Relaxed crystal structures

IrB2 (P63/mmc), relaxed in r2SCAN:
{"group": "P6_3/mmc", "cell": {"a": 3.06, "c": 7.023}, "sites": [["Ir", "2c", "1/3", "2/3", 0.25], ["B", "4f", "1/3", "2/3", 0.5595]]}

IrB (P63/mmc), relaxed in r2SCAN:
{"group": "P6_3/mmc", "cell": {"a": 3.481, "c": 3.969}, "sites": [["Ir", "2c", "1/3", "2/3", 0.25], ["B", "2a", 0, 0, 0]]}

Ir3B2 (P63/mmc), relaxed in r2SCAN:
{"group": "P6_3/mmc", "cell": {"a": 3.474, "c": 11.161}, "sites": [["Ir", "2b", 0, 0, 0.25], ["Ir", "4f", "1/3", "2/3", 0.0817], ["B", "4f", "1/3", "2/3", 0.6406]]}

Ir3B2 (P63/mmc), no spin, relaxed in r2SCAN:
{"group": "P6_3/mmc", "cell": {"a": 3.422, "c": 11.639}, "sites": [["Ir", "2c", "1/3", "2/3", 0.25], ["Ir", "4f", "1/3", "2/3", 0.588], ["B", "4e", 0, 0, 0.1517]]}

Li2IrSi3 (P63/mmc), relaxed in r2SCAN:
{"group": "P6_3/mmc", "cell": {"a": 4.982, "c": 7.87}, "sites": [["Li", "4f", "1/3", "2/3", 0.0583], ["Ir", "2a", 0, 0, 0], ["Si", "6h", 0.8289, 0.6578, 0.25]]}

LiIrB (P63/mmc), relaxed in r2SCAN:
{"group": "P6_3/mmc", "cell": {"a": 3.435, "c": 8.103}, "sites": [["Li", "2a", 0, 0, 0], ["Ir", "2c", "1/3", "2/3", 0.25], ["B", "2d", "1/3", "2/3", 0.75]]}

LiIr (P63/mmc), relaxed in r2SCAN:
{"group": "P6_3/mmc", "cell": {"a": 2.648, "c": 8.74}, "sites": [["Li", "2a", 0, 0, 0], ["Ir", "2c", "1/3", "2/3", 0.25]]}

Ir2B3 (P63/mmc), no spin, relaxed in r2SCAN:
{"group": "P6_3/mmc", "cell": {"a": 3.111, "c": 12.116}, "sites": [["Ir", "4f", "1/3", "2/3", 0.1389], ["B", "4f", "1/3", "2/3", 0.5391], ["B", "2d", "1/3", "2/3", 0.75]]}

IrB (P63/mmc), relaxed in r2SCAN:
{"group": "P6_3/mmc", "cell": {"a": 2.855, "c": 12.404}, "sites": [["Ir", "4f", "1/3", "2/3", 0.1437], ["B", "4f", "1/3", "2/3", 0.5353]]}
